Relaxed structures from a DFT study of these cases:
- an O vacancy with added S near the interface of amorphous Al2O3 on amorphous In3GaZn2O8
- an O vacancy near the interface of amorphous Al2O3 on amorphous In3GaZn2O8

They can include metastable forms and reference structures, such as a clean host or a free molecule. Learned potentials proposed many of the starting structures, and made any amorphous part.

A periodic cell (Al52Ga10In30O157SZn20, charge +2), relaxed in r2SCAN:
270
Lattice="11 0 0 0 11 0 0 0 26.1985" pbc="T T T"
O 0.325 10.068 0.224
O 7.532 9.475 0.27
In 8.216 3.546 0.36
O 5.434 7.117 0.405
In 2.526 3.724 0.613
Zn 3.601 0.335 0.748
Zn 6.936 0.255 0.793
O 9.159 5.218 0.99
Ga 5.682 5.267 0.996
O 5.99 3.233 1.117
In 3.43 7.438 1.132
In 9.403 9.144 1.073
O 1.3 7.737 1.189
O 3.813 5.205 1.41
In 0.039 6.044 1.398
Zn 0.028 2.421 1.617
O 9.162 2.268 1.673
O 3.254 9.671 1.719
O 3.27 2.043 1.884
Zn 1.322 9.754 1.972
O 1.02 3.962 2.294
O 5.825 0.132 2.407
O 9.406 7.513 2.383
O 0.84 0.81 2.585
O 8.824 10.567 2.551
In 5.313 2.147 2.748
O 6.466 5.707 2.694
Zn 8.398 5.764 2.697
O 3.96 7.252 3.179
Zn 4.066 5.162 3.407
Ga 10.28 0.131 3.521
Ga 2.309 1.604 3.466
Zn 8.837 2.772 3.485
In 4.257 9.504 3.539
O 0.52 6.512 3.61
O 0.187 9.461 3.614
O 7.134 2.013 3.91
O 9.379 4.546 4.007
Ga 10.149 7.749 4.079
In 7.226 10.748 4.108
O 3.521 0.413 4.231
O 4.662 3.509 4.185
Zn 2.271 7.128 4.229
In 0.584 4.441 4.324
O 6.096 8.981 4.259
In 6.311 6.914 4.536
O 10.018 1.573 4.598
O 2.6 5.309 4.83
O 1.748 2.599 4.931
O 8.461 7.147 4.965
O 2.866 8.749 5.136
Zn 1.103 9.524 5.353
O 8.819 10.238 5.511
In 6.255 2.9 5.606
O 6.759 5.013 5.673
O 10.766 8.124 5.87
Zn 4.251 0.555 5.984
O 6.312 0.612 5.965
In 8.865 5.044 6.04
In 3.08 3.958 6.239
O 0.016 4.841 6.335
O 5.089 6.932 6.265
In 9.07 1.119 6.432
Zn 1.134 1.607 6.532
O 4.424 2.406 6.632
In 8.805 8.45 6.73
O 8.075 3.012 6.785
O 1.223 10.665 6.854
Zn 0.283 6.59 7.043
In 3.788 8.301 6.998
Zn 5.775 5.463 7.316
O 4.269 10.34 7.526
O 10.579 1.836 7.588
O 9.24 6.477 7.65
O 1.998 2.976 7.807
O 1.669 7.793 7.811
O 7.072 8.876 7.77
In 6.324 10.883 7.971
O 4.126 4.715 8.125
Ga 0.847 9.509 8.204
O 8.245 0.622 8.354
In 3.886 2.484 8.688
O 10.073 9.25 8.802
In 7.728 2.798 8.893
In 0.258 3.111 9.022
O 6.772 4.83 8.965
O 5.861 1.775 9.059
O 4.229 8.061 9.08
Zn 8.595 5.643 9.301
In 6.459 8.115 9.537
Zn 2.245 7.485 9.697
In 3.815 10.075 9.744
O 3.036 0.959 9.784
O 9.395 3.881 9.755
O 1.671 9.608 9.866
In 9.183 0.007 10.071
In 4.832 5.131 10.11
O 5.977 10.092 10.176
O 10.736 1.359 10.41
O 8.438 7.298 10.38
Ga 10.101 8.121 10.352
O 0.457 6.94 10.557
Zn 1.402 0.426 10.678
O 4.224 3.2 10.692
O 1.185 3.759 10.819
O 7.932 1.684 10.905
O 5.946 6.706 10.925
O 3.156 6.319 10.977
Zn 5.886 1.908 11.059
O 9.834 9.565 11.551
Ga 2.683 2.946 11.694
In 9.588 2.597 11.764
In 1.367 5.591 11.898
O 3.718 9.468 11.934
Zn 7.62 6.951 12.193
In 4.497 7.471 12.219
Zn 5.647 10.251 12.203
O 2.05 1.341 12.308
O 5.495 1.067 12.719
S 5.69 4.477 12.812
O 6.245 8.541 12.841
O 7.251 5.072 12.949
O 2.723 4.269 12.951
O 9.619 4.063 13.148
O 10.132 1.214 13.368
Ga 9.976 9.059 13.358
O 8.706 7.722 13.595
O 0.678 8.375 13.702
In 2.553 9.393 13.653
Ga 0.937 1.364 13.752
O 0.625 5.705 13.87
O 3.454 7.32 13.971
Zn 3.862 5.173 14.128
Ga 6.184 1.452 14.358
Al 10.881 4.226 14.377
Al 8.15 4.275 14.353
O 7.707 2.525 14.516
O 1.477 10.883 14.614
O 0.949 2.902 14.747
In 7.167 8.745 14.709
Al 0.731 7.08 14.935
O 9.459 9.933 14.935
O 6.583 10.719 15.012
In 9.234 1.102 15.324
O 7.388 5.559 15.522
O 9.588 4.553 15.55
O 3.161 9.299 15.684
O 10.3 7.297 15.941
Al 3.706 7.589 15.914
O 5.361 1.637 16.04
O 4.137 5.744 15.961
O 5.701 7.663 15.953
O 1.985 6.793 16.099
Al 8.891 6.257 16.32
Al 1.958 10.476 16.329
O 3.008 3.525 16.37
Al 5.844 5.814 16.439
Al 9.85 8.985 16.421
Al 1.323 2.66 16.594
O 10.489 2.112 16.741
O 8.186 8.211 16.705
Al 6.3 0.259 16.825
Al 2.438 5.175 16.771
O 2.115 1.119 16.878
O 8.132 0.33 16.955
Al 4.536 2.892 17.007
O 0.399 9.703 16.966
O 0.724 4.376 17.065
Al 9.88 3.752 17.314
O 5.759 4.165 17.268
O 5.578 9.779 17.464
Al 6.555 8.207 17.553
O 8.181 3 17.672
O 8.962 5.323 17.831
O 3.878 7.721 17.889
O 6.62 6.376 18.018
Al 7.303 4.462 18.137
O 2.657 10.231 18.186
Al 8.092 1.409 18.352
Al 4.143 9.372 18.399
O 4.123 2.088 18.495
O 2.602 5.344 18.521
O 6.419 0.973 18.68
Al 2.556 1.132 18.741
Al 0.911 9.615 18.71
O 1.459 2.597 18.775
Al 1.14 4.401 19.119
Al 2.814 6.971 19.108
O 10.257 3.538 19.159
O 10.191 9.11 19.248
O 1.413 8.019 19.265
O 6.831 8.476 19.295
O 0.829 0.241 19.522
O 9.338 0.955 19.489
Al 10.914 1.898 19.512
O 0.1 5.802 19.498
Al 7.233 6.769 19.76
Al 5.108 1.542 19.891
O 7.51 4.702 19.898
Al 9.463 5.076 19.893
Al 10.684 7.465 19.958
O 8.939 6.839 20.106
O 4.522 9.386 20.141
Al 9.449 10.345 20.251
O 3.385 0.837 20.417
Al 6.301 9.711 20.483
O 3.517 6.747 20.719
O 1.837 4.287 20.919
O 5.905 2.825 20.953
O 6 6.334 20.956
O 7.961 10.071 21.044
O 5.773 0.363 21.177
O 0.418 1.914 21.258
Al 6.186 4.577 21.307
Al 0.903 0.207 21.436
Al 3.692 10.36 21.441
O 1.972 9.809 21.508
O 9.844 4.655 21.61
Al 2.915 5.437 21.708
O 0.113 7.462 21.681
O 10.362 10.425 21.735
Al 4.907 7.453 21.818
Al 1.333 3.086 22.1
O 6.165 8.752 22.075
Al 6.546 1.656 22.234
O 4.353 4.539 22.271
Al 1.661 8.161 22.417
Al 0.077 5.769 22.526
O 3.544 8.423 22.643
O 8.184 2.29 22.669
Al 7.6 9.567 22.697
O 7.185 4.817 22.834
O 1.862 6.306 22.828
O 2.711 2.368 22.994
Al 8.833 4.093 22.956
O 4.019 10.951 23.192
O 0.619 4.049 23.342
O 0.976 0.397 23.411
Al 10.458 10.021 23.436
O 7.049 0.083 23.541
Al 4.12 3.294 23.481
O 8.998 8.903 23.524
O 5.086 6.709 23.606
O 5.563 2.276 23.652
Al 2.629 0.795 23.821
O 9.781 5.868 23.783
O 0.735 8.82 23.897
Al 6.503 5.806 24.142
Al 8.539 1.514 24.25
Al 4.09 8.037 24.262
Al 5.412 10.889 24.31
Al 9.22 7.363 24.442
O 9.824 0.335 24.589
O 9.333 3.343 24.605
O 7.496 7.135 24.821
O 5.339 9.186 24.851
Al 0.053 3.842 24.968
O 3.977 3.368 25.263
Al 0.528 0.599 25.362
O 2.77 7.99 25.377
O 2.349 0.529 25.503
O 6.442 4.643 25.48
O 7.43 1.805 25.628
Al 5.659 2.597 25.56
Al 0.978 8.4 25.648
O 5.169 0.787 25.834
O 10.233 7.743 25.83
Al 6.508 8.247 25.811
O 0.51 2.33 25.865
O 0.968 4.96 25.984

A periodic cell (Al52Ga10In30O157SZn20, charge +4, net moment 2 μB), relaxed in r2SCAN:
270
Lattice="11 0 0 0 11 0 0 0 26.1985" pbc="T T T"
O 0.319 10.046 0.222
In 8.185 3.547 0.339
O 7.527 9.456 0.281
O 5.415 7.104 0.398
In 2.532 3.708 0.621
Zn 3.595 0.303 0.742
Zn 6.9 0.226 0.774
O 9.182 5.167 1.022
Ga 5.678 5.262 0.994
O 5.986 3.222 1.112
In 3.415 7.42 1.134
In 9.402 9.117 1.079
O 1.287 7.718 1.192
O 3.814 5.189 1.41
In 0.07 6.002 1.432
Zn 0.064 2.378 1.633
O 9.186 2.316 1.679
O 3.258 9.646 1.722
O 3.284 2.013 1.879
Zn 1.325 9.718 1.963
O 1.016 3.948 2.292
O 5.828 0.114 2.406
O 9.422 7.482 2.39
O 8.855 10.586 2.527
O 0.849 0.765 2.576
In 5.323 2.131 2.746
O 6.479 5.686 2.687
Zn 8.411 5.743 2.719
O 3.966 7.234 3.174
Ga 2.334 1.532 3.445
Zn 4.089 5.154 3.396
Ga 10.304 0.078 3.55
Zn 8.867 2.754 3.508
In 4.279 9.464 3.537
O 0.542 6.479 3.627
O 0.206 9.416 3.618
O 7.159 1.987 3.883
O 9.411 4.524 4.019
Ga 10.172 7.713 4.093
In 7.252 10.711 4.085
O 4.682 3.499 4.196
O 6.134 8.941 4.218
O 3.538 0.362 4.25
In 0.615 4.407 4.345
Zn 2.297 7.094 4.253
In 6.342 6.89 4.536
O 10.047 1.549 4.586
O 2.622 5.27 4.819
O 1.776 2.55 4.883
O 8.492 7.117 4.973
O 2.917 8.702 5.17
Zn 1.147 9.455 5.341
O 8.876 10.19 5.478
In 6.331 2.869 5.587
O 6.804 4.983 5.659
O 6.367 0.526 5.941
O 10.806 8.076 5.887
Zn 4.315 0.499 5.99
In 3.182 3.84 6.116
In 8.909 5.024 6.053
O 5.141 6.928 6.278
In 9.123 1.062 6.421
O 0.057 4.78 6.379
Zn 1.206 1.517 6.472
O 4.55 2.351 6.613
In 8.834 8.415 6.739
O 8.147 2.972 6.752
O 1.245 10.604 6.832
In 3.811 8.261 7.048
Zn 0.331 6.547 7.067
Zn 5.833 5.45 7.295
O 10.662 1.774 7.542
O 4.285 10.331 7.589
O 2.133 2.822 7.689
O 9.291 6.461 7.652
O 7.122 8.821 7.831
O 1.703 7.755 7.863
In 6.391 10.82 7.952
O 4.156 4.677 8.061
Ga 0.868 9.461 8.191
O 8.315 0.581 8.342
In 4.016 2.51 8.662
In 7.78 2.786 8.847
O 10.12 9.209 8.84
In 0.379 3.11 8.89
O 6.813 4.826 8.928
O 5.947 1.695 8.983
O 4.263 8.013 9.121
Zn 8.627 5.624 9.281
O 9.491 3.862 9.65
In 6.449 8.086 9.607
Zn 2.234 7.488 9.787
O 1.747 9.678 9.816
In 3.858 10.098 9.778
O 3.195 1.118 10.026
In 4.761 5.221 10.01
In 9.257 10.98 10.059
O 6.001 10.087 10.207
O 10.797 1.348 10.376
O 8.435 7.252 10.405
Ga 10.112 8.061 10.379
O 1.626 3.688 10.457
O 0.479 6.899 10.614
Zn 1.43 0.404 10.694
O 4.603 3.255 10.704
O 8.014 1.709 10.881
Zn 6.015 1.787 10.985
O 3.132 6.272 11.024
O 5.928 6.637 11.01
Ga 2.927 2.686 11.45
In 9.681 2.671 11.641
O 9.82 9.522 11.571
In 1.344 5.318 11.828
O 3.693 9.417 11.918
Zn 7.579 6.973 12.196
Zn 5.56 10.196 12.22
O 2.047 1.285 12.338
In 4.421 7.336 12.367
O 10.535 4.259 12.55
O 5.47 1.053 12.675
O 2.985 4.067 12.722
O 6.187 8.494 12.859
O 7.222 4.908 13.051
S 5.597 4.644 13.155
O 10.099 1.489 13.433
Ga 9.94 8.972 13.366
O 8.63 7.669 13.645
Ga 0.916 1.379 13.743
O 0.636 8.329 13.704
In 2.511 9.444 13.658
O 1.063 5.565 14.131
O 3.34 7.522 14.053
Ga 6.09 1.399 14.341
Al 10.953 4.217 14.255
O 7.605 2.479 14.531
Zn 2.911 4.018 14.515
O 1.352 10.878 14.631
Al 7.866 4.211 14.656
In 7.093 8.77 14.705
O 1.086 2.926 14.764
O 9.409 9.953 14.89
Al 0.802 7.082 14.97
O 6.508 10.72 15.041
In 9.196 1.118 15.319
O 9.525 4.386 15.26
O 7.305 5.606 15.612
O 3.175 9.422 15.735
O 10.269 7.317 15.873
Al 3.648 7.663 15.901
O 5.29 1.668 16.028
O 4.018 5.823 15.993
O 5.668 7.714 15.983
Al 8.774 6.47 16.334
O 1.919 6.996 16.295
Al 1.922 10.519 16.338
O 3.001 3.594 16.367
Al 9.856 9.022 16.369
Al 5.696 5.881 16.485
O 10.47 2.152 16.712
Al 1.257 2.671 16.681
O 8.169 8.248 16.715
Al 6.26 0.307 16.84
Al 2.401 5.339 16.817
O 8.095 0.382 16.945
O 2.122 1.165 16.876
Al 4.545 2.921 17.045
O 0.697 4.428 17.038
O 0.358 9.753 16.982
Al 9.868 3.806 17.257
O 5.726 4.212 17.271
O 5.567 9.839 17.517
O 8.161 3.068 17.585
Al 6.505 8.254 17.58
O 8.978 5.371 17.691
O 3.905 7.763 17.945
O 6.612 6.411 18.027
Al 7.305 4.545 18.087
O 2.613 10.274 18.224
Al 8.065 1.489 18.325
Al 4.109 9.424 18.412
O 4.065 2.163 18.52
O 6.38 1.099 18.636
O 2.569 5.376 18.564
O 1.408 2.629 18.736
Al 0.879 9.646 18.725
Al 2.523 1.155 18.758
O 10.213 3.573 19.13
Al 1.119 4.425 19.141
Al 2.81 7.021 19.128
O 1.384 8.043 19.288
O 6.82 8.501 19.313
O 10.166 9.137 19.269
O 0.787 0.281 19.529
O 9.289 0.999 19.478
Al 10.865 1.93 19.522
O 0.073 5.814 19.533
Al 7.214 6.798 19.77
Al 5.087 1.597 19.891
O 7.525 4.729 19.859
Al 9.439 5.072 19.939
Al 10.661 7.493 19.942
O 8.93 6.848 20.099
O 4.496 9.423 20.154
Al 9.414 10.385 20.25
O 3.358 0.886 20.422
Al 6.272 9.727 20.502
O 3.507 6.765 20.733
O 1.812 4.284 20.92
O 5.905 2.855 20.953
O 5.99 6.344 20.961
O 7.934 10.094 21.052
O 5.757 0.397 21.154
O 0.386 1.943 21.259
Al 6.178 4.595 21.308
Al 0.875 0.231 21.447
Al 3.675 10.412 21.431
O 1.96 9.836 21.506
O 9.827 4.637 21.63
Al 2.905 5.435 21.688
O 0.102 7.456 21.683
O 10.338 10.437 21.734
Al 4.89 7.459 21.839
Al 1.319 3.088 22.118
O 6.141 8.765 22.084
Al 6.535 1.671 22.231
O 4.329 4.544 22.27
Al 1.667 8.204 22.43
Al 0.046 5.739 22.556
O 8.174 2.288 22.678
O 3.517 8.414 22.67
Al 7.586 9.569 22.7
O 7.173 4.82 22.831
O 1.816 6.316 22.786
O 2.698 2.372 23.001
Al 8.809 4.078 22.978
O 4.009 10.96 23.181
O 0.961 0.411 23.404
O 0.613 4.059 23.361
Al 10.437 10.024 23.436
O 7.037 0.083 23.544
Al 4.11 3.298 23.485
O 8.987 8.895 23.509
O 5.556 2.285 23.649
O 5.073 6.705 23.608
Al 2.616 0.796 23.824
O 9.747 5.87 23.782
O 0.717 8.824 23.891
Al 6.493 5.807 24.145
Al 8.517 1.488 24.252
Al 4.078 8.026 24.283
Al 5.396 10.876 24.303
Al 9.197 7.366 24.446
O 9.811 0.321 24.595
O 9.326 3.337 24.616
O 7.479 7.136 24.824
O 5.323 9.182 24.86
Al 0.049 3.817 24.989
O 3.971 3.362 25.265
Al 0.518 0.577 25.369
O 2.744 7.96 25.375
O 2.34 0.506 25.5
O 6.448 4.642 25.481
O 7.422 1.789 25.637
Al 5.643 2.579 25.56
Al 0.959 8.382 25.649
O 5.156 0.775 25.824
O 10.219 7.731 25.825
Al 6.493 8.241 25.82
O 0.5 2.305 25.876
O 0.971 4.941 25.989

A periodic cell (Al52Ga10In30O157SZn20, charge +2), relaxed in r2SCAN:
270
Lattice="11 0 0 0 11 0 0 0 26.1985" pbc="T T T"
O 0.319 10.056 0.222
O 7.529 9.469 0.265
In 8.212 3.533 0.379
O 5.421 7.114 0.4
In 2.526 3.703 0.623
Zn 3.612 0.305 0.743
Zn 6.935 0.252 0.78
O 9.158 5.204 0.992
Ga 5.682 5.266 0.993
O 5.998 3.228 1.115
In 3.412 7.418 1.123
In 9.394 9.112 1.081
O 1.282 7.721 1.181
O 3.815 5.187 1.403
In 0.046 6.013 1.42
Zn 0.031 2.387 1.626
O 9.164 2.237 1.669
O 3.258 9.646 1.719
O 3.284 2.01 1.882
Zn 1.324 9.723 1.966
O 1.015 3.938 2.285
O 5.835 0.115 2.394
O 9.416 7.484 2.396
O 0.847 0.766 2.571
O 8.838 10.53 2.558
In 5.328 2.127 2.744
O 6.469 5.691 2.692
Zn 8.405 5.734 2.712
O 3.937 7.227 3.165
Zn 4.083 5.147 3.4
Ga 10.299 0.08 3.528
Ga 2.328 1.537 3.451
Zn 8.855 2.729 3.491
In 4.255 9.446 3.547
O 0.527 6.472 3.617
O 0.209 9.418 3.626
O 7.146 1.973 3.903
O 9.396 4.506 4.008
Ga 10.161 7.712 4.097
In 7.239 10.697 4.101
O 3.524 0.35 4.247
O 4.678 3.492 4.186
O 6.114 8.928 4.215
In 0.601 4.396 4.331
Zn 2.275 7.084 4.251
O 10.029 1.523 4.593
In 6.341 6.877 4.555
O 2.612 5.26 4.82
O 1.761 2.545 4.893
O 8.483 7.105 4.98
O 2.893 8.688 5.171
Zn 1.128 9.461 5.362
O 8.841 10.169 5.513
In 6.297 2.854 5.601
O 6.79 4.969 5.672
O 10.793 8.065 5.888
Zn 4.291 0.482 5.995
O 6.343 0.52 5.955
In 8.894 4.997 6.05
In 3.138 3.864 6.173
O 0.04 4.781 6.349
O 5.113 6.898 6.272
In 9.099 1.048 6.433
Zn 1.175 1.512 6.489
O 4.497 2.342 6.608
O 8.113 2.953 6.761
In 8.828 8.397 6.764
O 1.243 10.587 6.867
In 3.792 8.233 7.047
Zn 0.311 6.529 7.07
Zn 5.806 5.426 7.316
O 10.624 1.774 7.551
O 4.281 10.288 7.565
O 2.082 2.836 7.714
O 9.273 6.429 7.659
O 7.097 8.788 7.83
O 1.686 7.718 7.866
In 6.364 10.798 7.971
O 4.142 4.66 8.089
Ga 0.857 9.429 8.213
O 8.288 0.555 8.356
In 3.953 2.45 8.668
O 10.093 9.178 8.833
In 7.754 2.761 8.862
In 0.341 3.06 8.945
O 5.917 1.685 8.997
O 6.793 4.795 8.955
O 4.239 7.988 9.119
Zn 8.612 5.598 9.303
In 6.45 8.054 9.615
O 9.457 3.836 9.67
Zn 2.236 7.438 9.799
In 3.837 10.037 9.78
O 3.133 0.991 9.92
O 1.703 9.601 9.856
In 4.776 5.145 10.072
In 9.222 10.969 10.078
O 6 10.051 10.196
O 10.766 1.332 10.394
O 8.435 7.221 10.43
Ga 10.101 8.046 10.388
O 1.558 3.69 10.515
O 0.465 6.881 10.624
Zn 1.414 0.388 10.663
O 4.449 3.168 10.662
O 7.971 1.691 10.895
Zn 5.957 1.826 11.016
O 5.926 6.624 10.997
O 3.131 6.233 11.054
Ga 2.849 2.756 11.55
O 9.805 9.516 11.567
In 9.623 2.648 11.688
In 1.302 5.335 11.884
O 3.717 9.379 11.923
Zn 7.606 6.863 12.243
Zn 5.587 10.162 12.208
O 2.05 1.264 12.309
In 4.451 7.285 12.389
O 10.491 4.222 12.585
O 5.492 1.008 12.686
O 2.849 4.059 12.865
O 6.203 8.461 12.871
S 5.661 4.518 13.004
O 7.366 4.934 13.024
O 10.093 1.365 13.39
Ga 9.944 9.009 13.371
In 2.538 9.464 13.648
Ga 0.922 1.402 13.722
O 8.661 7.687 13.654
O 0.649 8.402 13.724
O 0.96 5.667 14.069
O 3.343 7.513 14.062
Ga 6.124 1.423 14.333
Al 10.974 4.252 14.276
O 7.651 2.495 14.54
Zn 3.622 4.548 14.467
Al 7.884 4.251 14.61
O 1.409 10.917 14.627
In 7.116 8.773 14.702
O 0.985 2.902 14.764
O 9.415 9.961 14.913
Al 0.801 7.134 14.968
O 6.522 10.725 15.039
In 9.23 1.129 15.321
O 9.531 4.453 15.29
O 7.316 5.616 15.619
O 3.178 9.425 15.738
O 4.048 5.815 15.943
O 10.295 7.342 15.907
Al 3.653 7.679 15.905
O 5.318 1.678 16.026
O 5.667 7.717 15.986
O 3.025 3.614 16.287
Al 8.82 6.433 16.307
O 1.943 6.962 16.27
Al 1.935 10.543 16.333
Al 9.854 9.034 16.393
Al 5.734 5.892 16.479
Al 1.286 2.689 16.575
O 10.476 2.142 16.749
O 8.175 8.239 16.712
Al 6.275 0.31 16.83
Al 2.366 5.288 16.79
O 8.11 0.378 16.946
O 2.132 1.187 16.886
Al 4.526 2.927 17.023
O 0.7 4.418 17.009
O 0.371 9.771 16.978
Al 9.876 3.801 17.261
O 5.72 4.223 17.263
O 5.573 9.84 17.512
O 8.161 3.067 17.594
Al 6.522 8.259 17.574
O 8.979 5.369 17.706
O 3.902 7.759 17.928
O 6.605 6.416 18.032
Al 7.304 4.544 18.084
O 2.627 10.286 18.219
Al 8.077 1.485 18.322
Al 4.115 9.422 18.405
O 4.082 2.17 18.515
O 2.579 5.367 18.535
O 6.393 1.089 18.638
Al 0.894 9.655 18.721
Al 2.532 1.179 18.758
O 1.431 2.648 18.77
O 10.221 3.579 19.128
Al 2.807 7.008 19.113
Al 1.131 4.431 19.155
O 1.401 8.052 19.273
O 6.823 8.508 19.308
O 10.181 9.146 19.264
O 0.795 0.289 19.527
O 9.3 1.005 19.48
Al 10.881 1.941 19.506
O 0.087 5.827 19.499
Al 7.224 6.803 19.763
Al 5.099 1.596 19.888
O 7.523 4.737 19.858
Al 9.457 5.095 19.91
Al 10.675 7.496 19.957
O 8.934 6.858 20.082
O 4.503 9.421 20.151
Al 9.428 10.391 20.247
O 3.377 0.876 20.42
Al 6.282 9.739 20.494
O 3.508 6.765 20.723
O 1.825 4.313 20.933
O 5.909 2.864 20.951
O 5.996 6.356 20.956
O 7.948 10.088 21.042
O 5.787 0.408 21.146
O 0.392 1.958 21.255
Al 6.19 4.605 21.302
Al 0.874 0.247 21.446
Al 3.659 10.386 21.436
O 1.942 9.84 21.498
O 9.842 4.667 21.611
Al 2.909 5.461 21.722
O 0.097 7.481 21.682
O 10.333 10.468 21.74
Al 4.893 7.476 21.817
Al 1.319 3.108 22.113
O 6.147 8.776 22.077
Al 6.551 1.683 22.229
O 4.342 4.558 22.278
Al 1.644 8.187 22.415
Al 0.067 5.789 22.533
O 3.523 8.448 22.639
O 8.185 2.316 22.674
Al 7.59 9.585 22.693
O 7.181 4.841 22.828
O 1.847 6.33 22.833
O 2.7 2.389 22.996
Al 8.836 4.129 22.976
O 4.014 10.975 23.175
O 0.971 0.426 23.402
O 0.606 4.071 23.354
Al 10.438 10.032 23.434
O 7.038 0.097 23.529
Al 4.115 3.308 23.483
O 8.983 8.911 23.517
O 5.56 2.295 23.644
O 5.067 6.728 23.597
Al 2.624 0.813 23.821
O 9.746 5.878 23.767
O 0.722 8.842 23.893
Al 6.479 5.815 24.14
Al 8.547 1.537 24.25
Al 4.07 8.053 24.259
Al 5.405 10.898 24.298
Al 9.194 7.372 24.437
O 9.821 0.343 24.589
O 9.336 3.35 24.616
O 7.473 7.143 24.815
O 5.321 9.197 24.849
Al 0.058 3.832 24.984
O 3.968 3.361 25.264
Al 0.528 0.587 25.367
O 2.752 7.989 25.371
O 2.35 0.511 25.498
O 6.425 4.643 25.47
O 7.427 1.809 25.62
Al 5.657 2.603 25.555
Al 0.959 8.396 25.644
O 5.166 0.792 25.821
O 10.217 7.741 25.816
Al 6.489 8.253 25.811
O 0.519 2.319 25.869
O 0.972 4.953 25.99
